Relaxed surfaces of RbIr3Zr2Al2Pd2As2 (P63/mmc)

Miller indices refer to the conventional cell with roughly a = 4.3 Å, c = 28.3 Å. A slab's termination, or an adsorbate's site, needn't be the most stable one. Unless it was free, the lattice is the bulk crystal's, which may come from another functional.

A (0001) slab (8 Al, 8 As, 12 Ir, 8 Pd, 4 Rb and 8 Zr atoms), relaxed in r2SCAN:
48
Lattice="4.3128 0 0 0 7.47 0 0 0 44.1556" pbc="T T F"
Rb 0 0.027 8.24
Pd 2.156 1.234 10.518
Pd 0 4.984 10.489
As 0 2.498 10.779
As 2.156 6.209 10.778
Zr 2.156 3.735 12.136
Zr 0 7.463 12.161
Ir 0 2.488 13.387
Ir 2.156 6.226 13.392
Al 2.156 1.247 14.085
Al 0 4.976 14.086
Ir 0 0 15.025
Ir 2.156 3.733 15.021
Al 0 2.489 15.957
Al 2.156 6.223 15.958
Ir 2.156 1.243 16.657
Ir 0 4.978 16.656
Zr 0 0.001 17.888
Zr 2.156 3.736 17.885
As 2.156 1.247 19.268
As 0 4.982 19.269
Pd 0 2.492 19.522
Pd 2.156 6.226 19.524
Rb 0 0 22.078
Rb 2.156 3.735 22.078
Pd 0 2.491 24.631
Pd 2.156 6.227 24.633
As 2.156 1.247 24.887
As 0 4.982 24.887
Zr 0 0.001 26.271
Zr 2.156 3.736 26.267
Ir 2.156 1.243 27.5
Ir 0 4.978 27.499
Al 0 2.488 28.197
Al 2.156 6.224 28.199
Ir 2.156 3.735 29.131
Ir 0 7.468 29.135
Al 2.156 1.241 30.07
Al 0 4.982 30.071
Ir 0 2.491 30.764
Ir 2.156 6.223 30.768
Zr 0 0 32.019
Zr 2.156 3.728 31.994
As 0 2.474 33.377
As 2.156 6.233 33.377
Pd 0 4.969 33.638
Pd 2.156 1.249 33.666
Rb 2.156 3.762 35.916

A (0001) slab (4 Al, 4 As, 6 Ir, 4 Pd, 2 Rb and 4 Zr atoms), relaxed in r2SCAN with the first 16 atoms held:
24
Lattice="4.3128 0 0 -2.1564 3.735 0 0 0 41.598" pbc="T T F"
Zr 0 0 12.149
Ir 0 2.49 13.378
Al 2.156 1.245 14.078
Ir 0 0 15.014
Al 0 2.49 15.95
Ir 2.156 1.245 16.649
Zr 0 0 17.879
As 2.156 1.245 19.263
Pd 0 2.49 19.52
Rb 0 0 22.078
Pd 0 2.49 24.635
As 2.156 1.245 24.892
Zr 0 0 26.277
Ir 2.156 1.245 27.506
Al 0 2.49 28.206
Ir 0 0 29.142
Rb 0 0 8.122
Pd 2.156 1.245 10.481
As 0 2.49 10.767
Al 2.156 1.245 30.09
Ir 0 2.49 30.774
Zr 0 0 32.04
As 0 2.49 33.394
Pd 2.156 1.245 33.704
